Relaxed point defects in Sr4Al6WO16 (I-43m)

Each is one defect in a periodic cell, named by the atoms that it adds and removes. Nearby atoms may have rearranged, and its site needn't be the most stable one. Unless it was free, the lattice is the bulk crystal's, which may come from another functional.

One O vacancy (Al12O31Sr8W2, charge -1, atomic moments summing to 0.9 μB), loosely relaxed in HSE06:
53
Lattice="0 0 -9.5329 0 9.5329 0 9.5329 0 0" pbc="T T T"
Al 4.806 2.381 -9.456
W 0.025 0.115 -9.442
O 3.311 3.281 -9.426
O 6.253 6.258 -9.404
O 8.623 1.352 -8.59
O 0.988 8.725 -8.277
O 8.171 4.752 -8.126
O 4.674 8.063 -8.052
O 1.611 4.855 -7.978
O 4.875 1.595 -7.895
Al 4.796 0.017 -7.129
Sr 7.142 2.617 -7.07
Al 0.073 4.811 -7.149
Sr 2.418 7.19 -7.025
Sr 2.596 2.605 -6.917
Sr 6.981 6.852 -6.949
O 9.479 6.303 -6.251
O 3.304 0.121 -6.226
O 0.12 3.341 -6.217
O 6.276 9.358 -6.242
O 6.08 4.768 -5.984
O 8.044 1.51 -4.864
O 3.481 6.059 -4.943
W 4.65 4.672 -4.783
O 1.418 8.176 -4.785
Al 7.167 9.528 -4.763
Al 2.397 0.073 -4.742
O 1.576 1.615 -4.678
Al 0.013 2.41 -4.745
Al 9.529 7.181 -4.746
O 7.982 7.981 -4.629
O 4.771 3.362 -3.544
O 0.159 6.27 -3.263
O 3.326 9.466 -3.271
O 6.304 0.132 -3.244
O 9.382 3.271 -3.248
Sr 2.621 6.985 -2.715
Sr 6.915 2.55 -2.521
Sr 2.546 2.382 -2.359
Al 0.017 4.766 -2.381
Al 4.809 9.508 -2.356
Sr 7.225 7.211 -2.309
O 8.002 4.891 -1.561
O 4.884 7.941 -1.584
O 1.54 4.66 -1.52
O 4.741 1.372 -1.333
O 1.107 0.888 -1.081
O 8.446 8.555 -0.765
O 6.276 3.304 -0.085
O 3.271 6.284 -0.15
Al 2.414 4.78 -0.002
Al 7.183 4.792 -0.021
Al 4.766 7.159 -0.015

One O vacancy (Al12O31Sr8W2, charge -2, atomic moments summing to 1.2 μB), loosely relaxed in HSE06:
53
Lattice="0 0 -9.5329 0 9.5329 0 9.5329 0 0" pbc="T T T"
Al 4.787 2.407 -9.467
Al 2.409 4.786 -9.466
Al 7.155 4.775 -9.517
O 6.293 6.293 -9.464
Al 4.774 7.152 -9.515
O 3.272 3.271 -9.385
W 9.513 0.014 -9.332
O 8.508 1.06 -8.317
O 1.028 8.55 -8.312
O 8.118 4.734 -8.061
O 4.729 8.097 -8.044
O 4.833 1.587 -7.917
O 1.596 4.836 -7.911
Al 4.793 0.035 -7.109
Al 0.042 4.794 -7.11
Sr 6.94 6.93 -7
Sr 7.058 2.572 -6.918
Sr 2.531 7.097 -6.937
Sr 2.67 2.669 -6.846
O 5.291 5.154 -6.769
O 3.319 0.091 -6.184
O 0.085 3.325 -6.179
O 9.443 6.274 -6.209
O 6.269 9.435 -6.206
W 4.789 4.773 -5.028
O 8.181 1.378 -4.783
O 3.467 6.052 -4.788
O 1.377 8.183 -4.786
Al 2.386 0.054 -4.714
O 1.632 1.633 -4.659
Al 0.053 2.386 -4.714
O 5.962 3.368 -4.727
Al 9.505 7.171 -4.72
Al 7.17 9.504 -4.72
O 7.934 7.933 -4.611
O 6.26 0.126 -3.234
O 9.457 3.267 -3.217
O 0.139 6.256 -3.239
O 3.268 9.454 -3.218
Sr 2.663 6.859 -2.665
Sr 6.881 2.638 -2.638
Al 4.769 0.001 -2.34
Sr 2.396 2.397 -2.271
Al 0.003 4.769 -2.34
Sr 7.144 7.148 -2.303
O 7.994 4.851 -1.525
O 4.847 7.994 -1.521
O 4.689 1.477 -1.412
O 1.475 4.686 -1.408
O 0.978 1.011 -0.881
O 8.464 8.49 -0.773
O 6.28 3.278 -0.058
O 3.276 6.281 -0.056

One O vacancy (Al12O31Sr8W2, charge -4), relaxed in HSE06:
53
Lattice="0 0 -9.5329 0 9.5329 0 9.5329 0 0" pbc="T T T"
Al 7.149 4.805 -9.514
Al 4.767 7.154 -9.516
Al 4.774 2.419 -9.446
Al 2.403 4.764 -9.421
O 6.303 6.334 -9.405
W 9.478 0.029 -9.344
O 3.257 3.254 -9.289
O 8.445 1.058 -8.337
O 0.978 8.557 -8.302
O 8.217 4.725 -8.147
O 4.674 8.106 -8.051
O 4.899 1.555 -7.928
O 1.636 4.888 -7.84
Al 4.795 0.03 -7.088
Al 0.056 4.808 -7.097
Sr 2.565 7.12 -6.957
Sr 6.969 2.695 -6.917
Sr 6.846 6.862 -6.871
O 5.653 4.841 -6.748
Sr 2.804 2.776 -6.605
O 3.305 0.147 -6.189
O 0.081 3.35 -6.156
O 9.374 6.278 -6.188
O 6.244 9.328 -6.171
O 4.188 6.498 -5.076
W 4.845 4.74 -4.991
O 5.4 2.942 -4.929
O 8.059 1.483 -4.827
O 1.487 8.063 -4.824
Al 2.387 0.017 -4.713
Al 7.143 0.013 -4.701
Al 9.526 2.4 -4.702
Al 0.002 7.16 -4.696
O 1.504 1.525 -4.642
O 8.033 8.037 -4.548
O 6.24 0.113 -3.216
O 9.403 3.27 -3.203
O 0.181 6.226 -3.24
O 3.276 9.513 -3.231
Sr 2.909 6.563 -2.865
Sr 6.585 2.876 -2.749
Sr 7.082 7.117 -2.356
Al 4.751 0.014 -2.328
Sr 2.404 2.448 -2.331
Al 9.52 4.762 -2.316
O 7.967 4.902 -1.531
O 4.831 8.004 -1.511
O 4.666 1.485 -1.39
O 1.408 4.641 -1.313
O 0.965 1.044 -0.85
O 8.456 8.51 -0.819
O 6.247 3.323 -0.071
O 3.292 6.247 -0.033

One O vacancy (Al12O31Sr8W2, charge -3, atomic moments summing to 0.6 μB), loosely relaxed in HSE06:
53
Lattice="0 0 -9.5329 0 9.5329 0 9.5329 0 0" pbc="T T T"
Al 4.79 2.412 -9.462
Al 2.413 4.777 -9.454
Al 7.168 4.797 -9.521
Al 4.774 7.157 -9.508
O 6.3 6.315 -9.408
W 9.472 0.086 -9.331
O 3.283 3.274 -9.33
O 8.43 1.109 -8.331
O 0.963 8.621 -8.278
O 8.205 4.73 -8.13
O 4.682 8.081 -8.027
O 4.88 1.553 -7.939
O 1.627 4.882 -7.89
Al 4.794 0.024 -7.093
Al 0.067 4.797 -7.111
Sr 2.5 7.145 -6.964
Sr 6.966 2.682 -6.887
Sr 6.948 6.909 -6.945
Sr 2.703 2.689 -6.746
O 5.752 4.908 -6.598
O 3.306 0.141 -6.19
O 0.119 3.335 -6.171
O 9.424 6.269 -6.193
O 6.248 9.349 -6.177
W 4.78 4.694 -4.985
O 3.875 6.329 -5.007
O 8.105 1.45 -4.822
O 5.473 2.959 -4.79
O 1.432 8.131 -4.824
Al 2.394 0.035 -4.708
Al 0.021 2.394 -4.71
Al 9.528 7.169 -4.705
Al 7.155 9.531 -4.708
O 1.56 1.569 -4.614
O 7.991 7.986 -4.574
O 6.27 0.116 -3.209
O 9.397 3.292 -3.229
O 0.206 6.246 -3.243
O 3.285 9.443 -3.225
Sr 2.848 6.705 -2.795
Sr 6.703 2.792 -2.716
Al 4.772 0.014 -2.334
Sr 2.41 2.428 -2.309
Al 0.006 4.774 -2.332
Sr 7.127 7.163 -2.308
O 7.997 4.913 -1.529
O 4.862 8.019 -1.495
O 4.671 1.501 -1.421
O 1.459 4.644 -1.377
O 0.967 1.097 -0.836
O 8.459 8.556 -0.804
O 6.258 3.321 -0.082
O 3.292 6.264 -0.079

One O vacancy (Al12O31Sr8W2, charge +2), loosely relaxed in HSE06:
53
Lattice="0 0 -9.5329 0 9.5329 0 9.5329 0 0" pbc="T T T"
Al 4.949 2.48 -9.499
O 3.459 3.406 -9.522
Al 7.291 4.888 -9.509
O 6.453 6.435 -9.453
W 9.529 9.44 -9.466
O 1.297 1.149 -9.419
O 0.597 7.885 -8.884
O 8.188 0.343 -8.386
O 4.927 1.595 -8.016
O 8.134 4.813 -7.975
O 1.642 4.869 -8.045
O 4.807 8.121 -8.02
Sr 2.409 2.357 -7.56
Sr 7.418 7.45 -7.263
Sr 7.269 2.351 -7.215
Sr 2.397 7.239 -7.239
Al 4.845 0.099 -7.137
Al 0.137 4.873 -7.146
O 3.28 0.201 -6.313
O 0.244 3.329 -6.297
O 6.299 0.074 -6.185
O 4.175 3.642 -6.179
O 0.131 6.375 -6.241
O 8.303 1.499 -4.867
Al 0.128 2.571 -4.752
O 1.449 8.388 -4.792
Al 7.269 0.076 -4.743
Al 2.554 0.183 -4.745
W 3.341 3.647 -4.662
Al 0.086 7.28 -4.741
O 8.026 8.025 -4.739
O 2.044 2.125 -4.632
O 2.735 5.274 -4.425
O 4.533 3.356 -3.418
O 6.371 0.238 -3.258
O 3.324 0.071 -3.2
O 9.518 3.329 -3.215
O 0.184 6.403 -3.222
Sr 7.051 2.562 -2.457
Sr 2.57 7.054 -2.523
Al 4.884 0.058 -2.365
Al 0.106 4.866 -2.368
Sr 7.413 7.375 -2.289
Sr 2.372 2.185 -1.833
O 4.961 8.014 -1.609
O 8.929 9.266 -1.583
O 1.627 4.73 -1.511
O 8.105 4.953 -1.529
O 4.81 1.465 -1.359
O 6.462 3.335 -0.067
O 3.375 6.4 -0.094
Al 2.523 4.892 -0.018
Al 4.9 7.254 -0.015

F in place of one O atom (Al12FO31Sr8W2, charge +1), loosely relaxed in r2SCAN:
54
Lattice="0 0 -9.5329 0 9.5329 0 9.5329 0 0" pbc="T T T"
Al 4.766 2.398 -9.523
O 6.276 3.267 -9.496
O 3.258 6.287 -9.497
O 8.538 1.032 -8.493
O 1.012 8.508 -8.526
O 4.706 1.546 -7.995
O 1.503 4.723 -8.031
O 8.017 4.822 -8.027
O 4.809 8.027 -8.015
Sr 2.198 2.224 -7.344
Al 9.53 4.779 -7.156
Sr 2.379 7.155 -7.156
Sr 7.221 7.228 -7.209
Al 4.764 0.015 -7.149
Sr 7.153 2.403 -7.131
O 6.275 0.05 -6.279
O 9.497 3.259 -6.294
O 0.043 6.287 -6.28
O 3.24 9.503 -6.3
F 3.599 3.972 -6.094
O 5.883 5.782 -5.614
Al 2.39 0.019 -4.774
Al 7.155 0.016 -4.771
O 1.548 1.554 -4.835
Al 0.016 2.4 -4.773
W 4.746 4.745 -4.806
Al 0.007 7.165 -4.769
O 8.031 8.04 -4.816
O 8.042 1.519 -4.733
O 1.524 8.032 -4.73
O 5.599 3.516 -3.93
O 3.809 5.708 -3.697
O 3.258 0.053 -3.262
O 0.044 3.266 -3.261
O 9.504 6.291 -3.26
O 6.274 9.518 -3.264
Al 4.767 0.013 -2.385
Sr 2.413 2.415 -2.386
Al 9.526 4.779 -2.39
Sr 7.121 7.148 -2.425
Sr 7.189 2.33 -2.347
Sr 2.318 7.226 -2.315
O 4.807 1.516 -1.497
O 7.991 4.734 -1.545
O 1.502 4.819 -1.512
O 4.72 8.027 -1.522
O 8.494 8.537 -1.056
O 1.054 1.043 -0.991
W 9.524 0.003 -0.02
O 3.249 3.263 -0.038
Al 2.381 4.779 -0.004
Al 7.146 4.78 -0.01
O 6.277 6.291 -0.034
Al 4.768 7.164 -0.003

F in place of one O atom (Al12FO31Sr8W2, charge -1), loosely relaxed in r2SCAN:
54
Lattice="0 0 -9.5329 0 9.5329 0 9.5329 0 0" pbc="T T T"
Al 4.758 2.373 -9.483
O 3.278 3.285 -9.45
Al 7.134 4.783 -9.505
O 6.25 6.272 -9.338
O 8.369 1.184 -9.171
O 0.744 8.61 -8.412
O 4.623 8.164 -8.158
O 8.002 4.63 -7.989
O 1.508 4.828 -8.024
O 4.86 1.63 -7.898
Sr 7.279 2.274 -7.282
Al 4.753 0.044 -7.161
Sr 2.366 7.185 -7.22
Al 9.528 4.759 -7.146
Sr 2.634 2.71 -6.852
Sr 6.804 6.838 -6.788
F 4.351 5.756 -6.401
O 3.254 0.131 -6.278
O 0.128 3.25 -6.268
O 9.41 6.263 -6.295
O 6.251 9.38 -6.275
O 8.02 1.518 -4.911
Al 7.16 0.007 -4.783
Al 0.001 2.376 -4.753
Al 0.022 7.137 -4.801
O 1.56 7.982 -4.841
Al 2.391 9.526 -4.77
O 1.528 1.516 -4.688
O 8.105 8.087 -4.723
O 6.166 5.812 -4.569
O 2.885 4.73 -4.478
W 4.699 4.717 -4.549
O 5.084 3.428 -3.384
O 6.292 0.069 -3.268
O 0.075 6.187 -3.339
O 3.326 9.431 -3.309
O 9.401 3.204 -3.227
Sr 2.531 6.851 -2.662
Sr 2.596 2.491 -2.493
Sr 7.171 7.069 -2.537
Al 9.521 4.728 -2.391
Al 4.791 9.459 -2.372
Sr 7.074 2.37 -2.32
O 4.864 7.875 -1.628
O 1.511 4.696 -1.526
O 8.031 4.839 -1.474
O 8.868 8.495 -1.437
O 4.748 1.331 -1.343
O 1.368 0.962 -1.013
W 0.081 0.033 -0.229
O 6.231 3.296 -0.082
O 3.237 6.281 -0.117
Al 2.374 4.767 -0.008
Al 4.76 7.15 -0.035

F in place of one O atom (Al12FO31Sr8W2, charge -3), loosely relaxed in r2SCAN:
54
Lattice="0 0 -9.5329 0 9.5329 0 9.5329 0 0" pbc="T T T"
Al 4.783 2.394 -9.481
Al 7.136 4.767 -9.53
O 3.354 3.382 -9.449
O 6.185 6.216 -9.385
O 1.05 8.573 -8.611
O 8.631 1.214 -8.514
O 1.472 4.885 -8.074
O 4.657 8.132 -8.121
O 8.019 4.708 -8.035
O 4.834 1.642 -7.901
Al 4.743 0.058 -7.153
Al 9.517 4.808 -7.158
Sr 2.429 7.147 -7.128
Sr 7.12 2.52 -7.006
F 4.167 5.347 -6.929
Sr 2.796 3.018 -6.761
Sr 6.531 6.602 -6.712
O 3.252 0.093 -6.265
O 9.446 6.297 -6.275
O 6.225 9.425 -6.257
O 0.126 3.342 -6.231
O 6.425 4.429 -5.442
O 8.106 1.434 -4.865
Al 2.379 0.045 -4.767
Al 0.026 2.414 -4.761
Al 9.502 7.165 -4.782
O 1.454 8.089 -4.833
Al 7.136 9.513 -4.785
O 1.562 1.586 -4.663
O 7.959 7.977 -4.662
W 4.74 4.573 -4.637
O 2.876 4.692 -4.377
O 6.256 0.144 -3.28
O 9.33 3.295 -3.278
O 0.084 6.283 -3.279
O 3.294 9.431 -3.293
O 4.987 3.56 -3.074
Sr 2.726 6.753 -2.873
Sr 6.994 2.495 -2.494
Sr 2.655 2.598 -2.524
Al 9.527 4.778 -2.401
Sr 7.179 7.168 -2.38
Al 4.767 9.494 -2.376
O 4.907 7.938 -1.597
O 1.501 4.68 -1.534
O 8.034 4.912 -1.486
O 4.686 1.322 -1.307
O 8.489 8.794 -1.125
O 1.109 1.205 -1.042
O 3.216 6.329 -0.205
O 6.31 3.234 -0.087
W 0.067 0.167 -0.045
Al 2.378 4.815 -0.032
Al 4.732 7.162 -0.04

F in place of one O atom (Al12FO31Sr8W2, charge -2, atomic moments summing to 0.9 μB), loosely relaxed in r2SCAN:
54
Lattice="0 0 -9.5329 0 9.5329 0 9.5329 0 0" pbc="T T T"
Al 7.141 4.761 -9.507
Al 4.747 7.147 -9.514
W -0.001 9.398 -9.46
O 3.246 3.245 -9.435
O 6.227 6.239 -9.38
O 8.663 1.033 -8.442
O 1.033 8.373 -8.439
O 4.864 1.491 -8.054
O 1.457 4.847 -8.072
O 7.974 4.684 -7.966
O 4.671 7.998 -7.982
Al 4.765 0.001 -7.144
Sr 7.131 2.374 -7.061
Al 9.516 4.769 -7.145
Sr 2.482 6.996 -6.968
Sr 2.732 2.74 -6.88
F 4.178 4.682 -6.88
Sr 6.898 6.899 -6.921
O 6.265 9.414 -6.258
O 3.291 0.177 -6.241
O 0.154 3.294 -6.241
O 9.422 6.239 -6.216
O 5.87 3.38 -5.138
O 8.187 1.37 -4.891
O 1.349 8.209 -4.863
Al 2.378 0.066 -4.764
Al 0.046 2.39 -4.758
W 4.847 4.886 -4.753
O 3.501 6.165 -4.797
Al 7.164 9.507 -4.758
Al 9.493 7.179 -4.748
O 7.912 7.924 -4.659
O 1.63 1.65 -4.624
O 6.257 0.176 -3.29
O 9.342 3.315 -3.294
O 0.161 6.28 -3.264
O 3.294 9.401 -3.289
O 5.462 5.094 -2.991
Sr 6.761 2.853 -2.801
Sr 2.665 6.938 -2.664
Al 4.783 0.028 -2.388
Al 0.019 4.787 -2.376
Sr 7.039 7.034 -2.371
Sr 2.343 2.328 -2.29
O 1.551 4.635 -1.552
O 4.646 1.555 -1.548
O 4.858 8.077 -1.465
O 8.101 4.891 -1.425
O 1.022 0.733 -1.114
O 8.374 8.36 -0.785
O 3.268 6.255 -0.157
O 6.26 3.275 -0.146
Al 4.773 2.395 -0.015
Al 2.388 4.767 -0.015

F in place of one O atom (Al12FO31Sr8W2, atomic moments summing to 0.7 μB), loosely relaxed in r2SCAN:
54
Lattice="0 0 -9.5329 0 9.5329 0 9.5329 0 0" pbc="T T T"
Al 4.773 2.395 -9.517
O 6.291 3.248 -9.521
O 3.251 6.288 -9.519
O 0.968 8.406 -8.571
O 8.534 1.011 -8.485
O 1.424 4.734 -8.116
O 4.8 8.062 -8.06
O 4.728 1.586 -7.963
O 7.995 4.8 -8.033
Al 4.755 0.026 -7.159
Sr 2.386 2.501 -7.167
Al 9.505 4.788 -7.174
Sr 7.152 7.162 -7.168
Sr 7.155 2.43 -7.115
Sr 2.408 7.081 -7.134
O 6.259 0.036 -6.277
O 9.521 3.294 -6.27
F 3.43 4.705 -6.277
O 0.024 6.29 -6.293
O 3.243 9.517 -6.299
O 5.957 5.566 -5.752
Al 2.383 0.029 -4.786
Al 7.15 0.006 -4.78
O 8.072 1.485 -4.759
O 1.574 1.586 -4.817
Al 0.022 2.399 -4.773
W 4.776 4.675 -4.755
Al 9.523 7.162 -4.784
O 8.004 8.018 -4.809
O 1.486 8.062 -4.743
O 5.673 3.519 -3.759
O 3.61 5.484 -3.673
O 3.263 0.04 -3.281
O 0.021 3.246 -3.252
O 9.499 6.274 -3.282
O 6.267 9.525 -3.275
Sr 2.445 2.447 -2.395
Al 9.522 4.768 -2.402
Sr 7.126 7.128 -2.434
Sr 2.36 7.151 -2.395
Al 4.761 9.529 -2.394
Sr 7.206 2.3 -2.328
O 4.733 7.994 -1.56
O 4.789 1.46 -1.451
O 8.007 4.747 -1.534
O 1.498 4.8 -1.535
O 8.495 8.62 -1.125
O 1.089 1.051 -0.966
W 0.011 0.004 -0.016
O 3.282 3.299 -0.024
Al 2.369 4.788 -0.034
Al 7.141 4.771 -0.019
O 6.266 6.28 -0.04
Al 4.76 7.159 -0.024

F in place of one O atom (Al12FO31Sr8W2, charge +1), loosely relaxed in HSE06:
54
Lattice="0 0 -9.5329 0 9.5329 0 9.5329 0 0" pbc="T T T"
Al 4.793 2.41 -9.519
O 3.292 3.293 -9.491
O 6.291 3.283 -9.531
Al 2.41 4.795 -9.519
Al 7.179 4.784 -9.501
O 3.278 6.296 -9.531
O 6.307 6.309 -9.49
Al 4.782 7.179 -9.501
O 8.438 0.986 -8.635
O 0.984 8.476 -8.587
O 4.785 1.561 -7.987
O 8.037 4.722 -7.975
O 1.561 4.785 -7.987
O 4.722 8.036 -7.973
Sr 7.148 2.363 -7.202
Sr 2.366 7.147 -7.194
Al 4.754 0.03 -7.135
Sr 2.537 2.536 -7.135
Al 0.03 4.753 -7.136
Sr 7.003 7.003 -7.043
O 3.222 0.136 -6.265
O 0.134 3.219 -6.267
O 5.259 5.245 -6.295
O 9.514 6.244 -6.248
O 6.244 9.515 -6.247
O 3.431 3.438 -4.876
O 7.997 1.514 -4.772
Al 9.426 2.45 -4.753
Al 9.517 7.131 -4.753
O 1.513 7.998 -4.77
O 7.978 7.978 -4.759
Al 2.451 9.427 -4.752
Al 7.131 9.517 -4.752
F 1.313 1.313 -4.722
W 4.695 4.701 -4.7
O 6.082 4.049 -3.813
O 4.045 6.086 -3.819
O 0.018 6.255 -3.253
O 6.261 0.018 -3.248
O 3.246 0.082 -3.249
O 0.082 3.244 -3.248
Al 4.768 0.034 -2.36
Al 0.034 4.766 -2.361
Sr 7.128 7.127 -2.371
Sr 7.146 2.395 -2.32
Sr 2.487 2.486 -2.346
Sr 2.394 7.144 -2.326
O 4.786 1.566 -1.514
O 1.565 4.786 -1.514
O 8.08 4.752 -1.46
O 4.751 8.08 -1.459
O 8.656 8.613 -1.27
O 1.115 1.111 -0.954
W 0.027 0.025 -0.08

F in place of one O atom (Al12FO31Sr8W2, atomic moments summing to 0.8 μB), loosely relaxed in HSE06:
54
Lattice="0 0 -9.5329 0 9.5329 0 9.5329 0 0" pbc="T T T"
W 0.028 0.048 -9.499
Al 4.8 2.419 -9.506
O 3.325 3.334 -9.479
Al 2.41 4.81 -9.506
Al 7.177 4.793 -9.522
O 6.311 6.321 -9.489
Al 4.782 7.187 -9.52
O 8.391 0.99 -8.553
O 0.915 8.471 -8.437
O 4.807 1.597 -7.959
O 8.086 4.713 -8.032
O 1.588 4.815 -7.961
O 4.702 8.093 -8.028
Al 4.763 0.052 -7.138
Sr 7.107 2.456 -7.107
Al 0.043 4.766 -7.138
Sr 2.433 7.128 -7.116
Sr 2.638 2.646 -6.993
Sr 6.984 6.985 -7.02
O 5.335 5.322 -6.387
O 3.249 0.154 -6.243
O 0.143 3.249 -6.247
O 9.486 6.243 -6.24
O 6.242 9.49 -6.241
W 4.628 4.624 -4.858
O 8.053 1.466 -4.797
Al 9.509 7.138 -4.757
O 1.467 8.052 -4.796
Al 7.135 9.513 -4.756
F 1.317 1.321 -4.714
Al 9.441 2.454 -4.747
O 3.309 3.337 -4.677
O 7.967 7.97 -4.717
Al 2.451 9.445 -4.747
O 6.078 3.76 -4.184
O 3.809 6.087 -4.154
O 6.254 0.055 -3.257
O 0.053 6.253 -3.263
O 3.229 0.053 -3.228
O 0.046 3.23 -3.225
Al 4.763 0.026 -2.363
Sr 7.058 2.461 -2.438
Al 0.019 4.766 -2.364
Sr 2.456 7.061 -2.448
Sr 2.486 2.49 -2.329
Sr 7.177 7.186 -2.343
O 4.764 1.533 -1.477
O 1.526 4.769 -1.477
O 8.033 4.801 -1.513
O 4.792 8.042 -1.51
O 8.703 8.653 -1.214
O 1.169 1.143 -0.765
O 6.29 3.298 -0.033
O 3.276 6.311 -0.03

F in place of one O atom (Al12FO31Sr8W2, charge -1), loosely relaxed in HSE06:
54
Lattice="0 0 -9.5329 0 9.5329 0 9.5329 0 0" pbc="T T T"
W 0.093 0.252 -9.507
Al 4.806 2.385 -9.478
O 3.343 3.326 -9.467
O 6.26 6.303 -9.429
O 8.501 1.318 -8.642
O 1.046 8.854 -8.334
O 8.056 4.741 -8.055
O 1.519 4.827 -8.058
O 4.632 8.117 -8.108
O 4.86 1.605 -7.918
Al 0.015 4.782 -7.169
Sr 2.399 7.142 -7.167
Al 4.746 0.037 -7.149
Sr 7.05 2.613 -7.06
Sr 2.614 2.687 -7.004
Sr 6.764 6.76 -6.786
O 3.233 0.221 -6.262
O 0.1 3.269 -6.273
O 9.463 6.271 -6.278
O 6.173 9.335 -6.195
O 6.206 4.68 -5.625
O 3.923 6.241 -5.283
O 7.974 1.508 -4.866
Al 9.404 2.466 -4.777
O 2.834 3.748 -4.788
W 4.527 4.54 -4.819
Al 9.522 7.139 -4.782
O 1.494 8.033 -4.81
Al 2.445 9.451 -4.78
Al 7.122 9.509 -4.761
F 1.271 1.303 -4.7
O 8.008 7.998 -4.665
O 5.053 3.469 -3.395
O 3.312 0.045 -3.314
O 9.438 3.239 -3.259
O 0.126 6.231 -3.307
O 6.303 0.066 -3.223
Sr 2.731 6.753 -2.877
Sr 2.739 2.565 -2.477
Sr 6.967 2.492 -2.438
Al 0.036 4.75 -2.396
Al 4.787 9.495 -2.368
Sr 7.296 7.244 -2.283
O 1.588 4.713 -1.584
O 4.822 7.902 -1.649
O 8.061 4.877 -1.513
O 4.765 1.347 -1.33
O 1.168 1.236 -0.984
O 8.689 8.686 -1.018
O 6.258 3.329 -0.072
O 3.265 6.284 -0.097
Al 2.4 4.786 -0.036
Al 7.166 4.811 -0.013
Al 4.751 7.177 -0.046

One interstitial H atom (Al12HO32Sr8W2, charge -1), loosely relaxed in r2SCAN:
55
Lattice="0 0 -9.5329 0 9.5329 0 9.5329 0 0" pbc="T T T"
Al 4.724 2.366 -9.515
Al 2.36 4.749 -9.518
Al 7.127 4.743 -9.515
O 6.203 6.215 -9.483
Al 4.727 7.127 -9.529
W 9.497 9.504 -9.495
O 3.188 3.2 -9.438
O 1.299 9.464 -8.275
O 4.861 1.448 -8.04
O 8.04 4.662 -8.039
O 1.5 4.866 -8.011
O 4.675 8.026 -8.039
H 8.427 9.465 -7.883
Sr 7.371 2.113 -7.438
Sr 7.212 7.227 -7.27
Sr 2.253 7.337 -7.238
Sr 2.379 2.279 -7.126
Al 9.529 4.755 -7.144
Al 4.77 9.505 -7.12
O 0.076 3.219 -6.301
O 9.466 6.281 -6.278
O 3.287 0.031 -6.228
O 6.242 9.437 -6.212
O 5.785 5.795 -5.867
O 3.82 3.656 -5.732
O 8.02 1.492 -4.862
Al 9.517 2.364 -4.775
W 4.776 4.82 -4.778
Al 9.515 7.136 -4.752
O 1.475 8.036 -4.823
Al 2.387 9.518 -4.751
O 1.488 1.477 -4.679
Al 7.153 9.521 -4.732
O 8.024 8.016 -4.646
O 3.674 5.905 -3.89
O 5.807 3.96 -3.608
O 9.467 3.23 -3.256
O 3.331 9.471 -3.298
O 6.352 0.058 -3.168
O 0.05 6.252 -3.242
Al 0.001 4.737 -2.368
Sr 2.318 7.253 -2.367
Al 4.799 9.523 -2.371
Sr 7.167 2.403 -2.302
Sr 2.183 2.116 -2.236
Sr 7.257 7.179 -2.227
O 0.999 0.019 -1.474
O 4.655 1.482 -1.482
O 1.492 4.639 -1.487
O 8.033 4.806 -1.477
O 4.835 8.019 -1.491
O 8.625 7.956 -0.267
O 8.61 1.536 -0.18
O 3.19 6.296 -0.062
O 6.199 3.275 -0.044

One interstitial H atom (Al12HO32Sr8W2, charge -3), loosely relaxed in r2SCAN:
55
Lattice="0 0 -9.5329 0 9.5329 0 9.5329 0 0" pbc="T T T"
Al 7.148 4.734 -9.507
Al 4.783 7.146 -9.522
O 3.29 3.296 -9.421
O 6.242 6.218 -9.411
W 0.056 9.427 -9.262
O 0.97 1.548 -9.202
O 1.364 4.915 -8.136
O 4.682 8.152 -8.103
O 4.902 1.543 -8.032
O 7.979 4.53 -7.995
O 8.458 0.314 -7.826
Sr 2.153 7.396 -7.546
Sr 7.294 7.549 -7.399
Sr 2.34 2.5 -7.2
Al 4.72 0.06 -7.125
Al 9.471 4.79 -7.141
Sr 7.194 2.27 -7.038
O 3.165 0.162 -6.339
O 9.394 6.349 -6.346
O 3.675 4.366 -6.213
O 0.119 3.358 -6.143
O 6.122 9.513 -6.101
O 5.822 6.151 -5.871
W 4.917 4.892 -5.007
O 5.778 3.25 -4.942
O 1.482 8.055 -4.924
Al 2.376 0.009 -4.779
O 8.096 1.479 -4.795
Al 9.522 7.166 -4.797
Al 7.14 0.023 -4.685
Al 0.038 2.391 -4.689
O 8.061 8.091 -4.598
O 1.522 1.51 -4.53
O 3.807 5.557 -3.749
H 6.2 5.133 -3.504
O 0.112 6.229 -3.32
O 3.306 9.353 -3.317
O 6.286 0.191 -3.174
O 9.373 3.246 -3.18
Sr 6.856 2.784 -2.78
Al 0.028 4.775 -2.359
Sr 2.451 7.102 -2.371
Al 4.757 9.528 -2.366
Sr 7.251 7.194 -2.252
Sr 1.989 2.026 -1.839
O 4.492 1.472 -1.476
O 1.542 4.639 -1.52
O 4.874 8.011 -1.506
O 8.121 4.916 -1.408
O 8.385 8.158 -0.357
O 1.555 8.497 -0.357
O 6.242 3.271 -0.279
Al 4.772 2.393 -0.015
Al 2.383 4.767 -0.001
O 3.319 6.22 -0.045
